Relaxed structures: Ti3FePd12

One point defect at a time was put into Ti3FePd12: Ti vacancy (site 1 of 2); Pd vacancy (next to 2 Fe, 8 Pd and 2 Ti). The perfect cell has 48 atoms. Its lattice was held, and the atoms relaxed.

Ti3FePd12 (P-6m2), spin-polarized, relaxed in PBEsol:
{"group": "P-6m2", "cell": {"a": 5.468, "c": 8.883}, "sites": [["Fe", "1d", "1/3", "2/3", 0.5], ["Pd", "3j", 0.5001, 0.0002, 0], ["Pd", "3k", 0.3337, 0.1668, 0.5], ["Pd", "6n", 0.1665, 0.333, 0.2499], ["Ti", "1a", 0, 0, 0], ["Ti", "2i", "2/3", "1/3", 0.2507]]}

A neutral Ti vacancy (site 1 of 2) in Ti3FePd12 (P-6m2), 48-atom cell, spin-polarized, relaxed in PBEsol:
{"group": "P-62m", "cell": {"a": 9.47, "c": 8.883}, "sites": [["Fe", "3g", 0, 0.3289, 0.5], ["Pd", "3f", 0, 0.5002, 0], ["Pd", "3g", 0, 0.8327, 0.5], ["Pd", "6i", 0, 0.1678, 0.2515], ["Pd", "6j", 0.1668, 0.8331, 0], ["Pd", "6k", 0.166, 0.6665, 0.5], ["Pd", "12l", 0.1664, 0.5003, 0.2505], ["Ti", "2c", "1/3", "2/3", 0], ["Ti", "6i", 0, 0.668, 0.2478]]}

A neutral Pd vacancy (next to 2 Fe, 8 Pd and 2 Ti) in Ti3FePd12 (P-6m2), 48-atom cell, spin-polarized, relaxed in PBEsol:
{"group": "Amm2", "cell": {"a": 8.883, "b": 16.403, "c": 9.47}, "sites": [["Fe", "2b", 0.5, 0, 0.0001], ["Fe", "4e", 0.5, 0.1665, 0.5015], ["Pd", "2a", 0, 0, 0.1686], ["Pd", "4c", 0.2498, 0, 0.8306], ["Pd", "4d", 0, 0.0831, 0.9177], ["Pd", "4d", 0, 0.0833, 0.4176], ["Pd", "4d", 0, 0.165, 0.6669], ["Pd", "4d", 0, 0.2497, 0.9164], ["Pd", "4e", 0.5, 0.0824, 0.2587], ["Pd", "4e", 0.5, 0.0825, 0.7472], ["Pd", "4e", 0.5, 0.1661, 0.0006], ["Pd", "4e", 0.5, 0.2498, 0.7504], ["Pd", "8f", 0.2495, 0.1671, 0.3329], ["Pd", "8f", 0.2497, 0.2498, 0.5833], ["Pd", "8f", 0.2514, 0.083, 0.0844], ["Pd", "8f", 0.2568, 0.082, 0.5783], ["Ti", "2a", 0, 0, 0.6653], ["Ti", "4c", 0.2497, 0, 0.3347], ["Ti", "4d", 0, 0.167, 0.1664], ["Ti", "8f", 0.2511, 0.1664, 0.8333]]}
